Computed properties of CsZnAs (P4/nmm)

This crystal was modelled from CsMgAs (P4/nmm; itself a constructed crystal) by replacing Mg by Zn.

Method
r2SCAN: meta-GGA DFT (VASP), gave the structure
HSE06: hybrid DFT (VASP), at the r2SCAN geometry
PBEsol: plane-wave DFT (Quantum ESPRESSO), relaxed for itself
PET-OMAD-S: machine-learned potential, relaxed for itself

Computing times, on virtual CPUs of a shared Intel Xeon server
Method | k-points | One run
r2SCAN (VASP) | 5×5×3 | not given
PBEsol (Quantum ESPRESSO) | 5×5×3 | 4.7 min on 1 CPU
rSCAN (GPAW) | 5×5×3 | not given
HSE06 (VASP) | 3×3×2 | not given
N12-SX (VASP) | 3×3×2 | not given
PET-OMAD-S | n/a | under 1 s on 1 CPU
One run is the wall time to compute the 6-atom cell from scratch, at fixed geometry with those k-points, plus any analysis of its bands, orbitals and charges, which differs between methods.

Structure
{"space_group": "P4/nmm (No. 129, origin choice 1)", "abc_angstrom": [4.407, 4.407, 8.876], "angles": [90, 90, 90], "sites": [["Zn", "2a", 0, 0, 0], ["As", "2c", 0, 0.5, 0.1583], ["Cs", "2c", 0.5, 0, 0.3423]]}

Properties
Band gap (eV): r2SCAN gives 0.05, HSE06 gives 0.49, PBEsol gives 0.00
Formation energy (eV/atom): r2SCAN gives −0.524, PBEsol gives −0.417, PET-OMAD-S gives −0.430
Volume per atom (Å³): r2SCAN gives 28.72, PBEsol gives 27.24, PET-OMAD-S gives 27.36
Bulk modulus (GPa): PBEsol gives 20, PET-OMAD-S gives 26
Shear modulus (GPa): PBEsol gives 16, PET-OMAD-S gives 20
Debye temperature from elasticity (K): PBEsol gives 184, PET-OMAD-S gives 207
Highest TO phonon at Γ (cm⁻¹): PBEsol gives 201, PET-OMAD-S gives 207

The r2SCAN gap is so narrow that the bands may be crossed or inverted. BEEF-vdW in the program VASP disagrees on the volume per atom, giving 30.95 Å³.

Stability
At 0 K, r2SCAN finds no imaginary vibration at the zone centre.